Relaxed crystal structures

CrCl3 (C2/m), relaxed in r2SCAN+U+rVV10:
{"group": "C2/m", "cell": {"a": 5.976, "b": 10.345, "c": 6.087, "beta": 108.55}, "sites": [["Cr", "4g", 0, 0.1666, 0], ["Cl", "4i", 0.2211, 0, 0.2331], ["Cl", "8j", 0.251, 0.3236, 0.2307]]}

CrRuCl6 (C2), relaxed in r2SCAN+U+rVV10:
{"group": "C2", "cell": {"a": 5.966, "b": 10.383, "c": 6.046, "beta": 108.23}, "sites": [["Cr", "2a", 0, 0.1667, 0], ["Ru", "2a", 0, 0.8358, 0], ["Cl", "4c", 0.2222, 0.0015, 0.2352], ["Cl", "4c", 0.2493, 0.3252, 0.2319], ["Cl", "4c", 0.2503, 0.6754, 0.2323]]}

PdCrCl6 (C2), relaxed in r2SCAN+U+rVV10:
{"group": "C2", "cell": {"a": 6.133, "b": 10.274, "c": 6.159, "beta": 110.67}, "sites": [["Cr", "2a", 0, 0.1667, 0], ["Pd", "2a", 0, 0.831, 0], ["Cl", "4c", 0.2223, 0.9971, 0.2359], ["Cl", "4c", 0.2398, 0.3187, 0.244], ["Cl", "4c", 0.2525, 0.6701, 0.2234]]}

CrNbCl6 (C2), relaxed in r2SCAN+U+rVV10:
{"group": "C2", "cell": {"a": 6.457, "b": 10.543, "c": 6.303, "beta": 112.26}, "sites": [["Cr", "2a", 0, 0.168, 0], ["Nb", "2a", 0, 0.8295, 0], ["Cl", "4c", 0.222, 0.0048, 0.2423], ["Cl", "4c", 0.2537, 0.331, 0.2196], ["Cl", "4c", 0.2469, 0.6855, 0.2566]]}

PdTiCl6 (C2), no spin, relaxed in r2SCAN+U+rVV10:
{"group": "C2", "cell": {"a": 6.629, "b": 10.119, "c": 6.423, "beta": 116.39}, "sites": [["Ti", "2a", 0, 0.1667, 0], ["Pd", "2a", 0, 0.8133, 0], ["Cl", "4c", 0.2228, 0.9811, 0.2342], ["Cl", "4c", 0.2238, 0.3038, 0.2733], ["Cl", "4c", 0.2624, 0.6502, 0.2045]]}

PdCrCl6 (P2/c), relaxed in r2SCAN+U+rVV10:
{"group": "P2/c", "cell": {"a": 6.159, "b": 10.3, "c": 6.115, "beta": 110.67}, "sites": [["Cr", "2e", 0, 0.0819, 0.25], ["Pd", "2e", 0, 0.4149, 0.25], ["Cl", "4g", 0.2371, 0.2478, 0.4738], ["Cl", "4g", 0.2292, 0.926, 0.5105], ["Cl", "4g", 0.2376, 0.5741, 0.4818]]}

PdCrCl6 (C2/m), relaxed in r2SCAN+U+rVV10:
{"group": "C2/m", "cell": {"a": 6.107, "b": 10.309, "c": 12.31, "beta": 110.7}, "sites": [["Cr", "4g", 0, 0.1676, 0], ["Pd", "4h", 0, 0.1659, 0.5], ["Cl", "4i", 0.2247, 0, 0.1171], ["Cl", "8j", 0.2611, 0.324, 0.1145], ["Cl", "4i", 0.2236, 0, 0.6203], ["Cl", "8j", 0.2313, 0.3241, 0.6197]]}
